Relaxed structures: Co(0001) on TiN(001) (rock salt structure)

The metal film is strained to fit the substrate, and the learned potential PET-MAD placed it. DFT then relaxed the substrate's upper half and the film's two nearest planes, with the rest of the film rigid.

The substrate's slab alone (32 N and 32 Ti atoms), relaxed in r2SCAN+rVV10:
64
Lattice="2.9876 2.9876 0 -11.9505 11.9505 0 0 0 25.5038" pbc="T T F"
N 0 2.987 5.5
N 2.987 2.987 5.5
N -5.976 5.975 5.5
N -2.988 5.975 5.5
N 0 5.975 5.5
N -5.976 8.963 5.5
N -8.963 11.95 5.5
N -5.976 11.95 5.5
Ti 1.494 1.493 5.66
Ti -1.494 4.481 5.66
Ti 1.494 4.481 5.66
Ti -4.482 7.469 5.66
Ti -1.494 7.469 5.66
Ti -7.469 10.456 5.66
Ti -4.482 10.456 5.66
Ti -7.469 13.444 5.66
Ti 0 0 7.657
N -1.494 1.494 7.657
N 1.494 1.494 7.657
Ti -2.988 2.988 7.657
Ti 0 2.988 7.657
N -4.481 4.481 7.657
N -1.494 4.481 7.657
Ti -5.975 5.975 7.657
Ti -2.988 5.975 7.657
N -7.469 7.469 7.657
N -4.481 7.469 7.657
Ti -8.963 8.963 7.657
Ti -5.975 8.963 7.657
N -10.457 10.457 7.657
N -7.469 10.457 7.657
Ti -8.963 11.95 7.657
N 0 0 9.786
Ti -1.493 1.494 9.755
Ti 1.494 1.494 9.755
N -2.987 2.988 9.786
N 0 2.988 9.786
Ti -4.481 4.482 9.755
Ti -1.493 4.482 9.755
N -5.975 5.975 9.786
N -2.987 5.975 9.786
Ti -7.469 7.469 9.755
Ti -4.481 7.469 9.755
N -8.962 8.963 9.786
N -5.975 8.963 9.786
Ti -10.456 10.457 9.755
Ti -7.469 10.457 9.755
N -8.962 11.951 9.786
Ti 0.001 0 11.773
Ti -2.987 2.988 11.773
Ti 0.001 2.988 11.773
Ti -5.975 5.976 11.773
Ti -2.987 5.976 11.773
Ti -8.962 8.963 11.773
Ti -5.975 8.963 11.773
Ti -8.962 11.951 11.773
N -1.493 1.494 11.93
N 1.494 1.494 11.93
N -4.481 4.482 11.93
N -1.493 4.482 11.93
N -7.468 7.469 11.93
N -4.481 7.469 11.93
N -10.456 10.457 11.93
N -7.469 10.457 11.93

The strained film alone (56 Co atoms), relaxed in r2SCAN+rVV10:
56
Lattice="2.9876 2.9876 0 -11.9505 11.9505 0 0 0 25.5038" pbc="T T F"
Co -0.3 1.562 14.043
Co 2.047 2.202 14.043
Co -2.007 3.269 14.043
Co 0.34 3.91 14.043
Co -3.715 4.977 14.043
Co -1.367 5.617 14.043
Co -5.422 6.684 14.043
Co -3.074 7.324 14.043
Co -7.129 8.391 14.043
Co -4.782 9.031 14.043
Co -8.836 10.098 14.043
Co -6.489 10.738 14.043
Co -10.543 11.805 14.043
Co -8.196 12.446 14.043
Co 1.058 1.213 15.986
Co -0.65 2.92 15.986
Co 1.698 3.56 15.986
Co -2.357 4.627 15.986
Co -0.009 5.267 15.986
Co -4.064 6.334 15.986
Co -1.717 6.974 15.986
Co -5.771 8.041 15.986
Co -3.424 8.682 15.986
Co -7.478 9.749 15.986
Co -5.131 10.389 15.986
Co -9.186 11.456 15.986
Co -6.838 12.096 15.986
Co -8.546 13.803 15.986
Co -0.303 1.56 18.053
Co 2.044 2.2 18.053
Co -2.01 3.267 18.053
Co 0.337 3.907 18.053
Co -3.718 4.974 18.053
Co -1.37 5.614 18.053
Co -5.425 6.681 18.053
Co -3.077 7.321 18.053
Co -7.132 8.388 18.053
Co -4.785 9.029 18.053
Co -8.839 10.096 18.053
Co -6.492 10.736 18.053
Co -10.546 11.803 18.053
Co -8.199 12.443 18.053
Co 1.048 1.204 20.056
Co -0.659 2.911 20.056
Co 1.689 3.551 20.056
Co -2.366 4.618 20.056
Co -0.019 5.259 20.056
Co -4.073 6.326 20.056
Co -1.726 6.966 20.056
Co -5.78 8.033 20.056
Co -3.433 8.673 20.056
Co -7.488 9.74 20.056
Co -5.14 10.38 20.056
Co -9.195 11.447 20.056
Co -6.847 12.087 20.056
Co -8.555 13.795 20.056
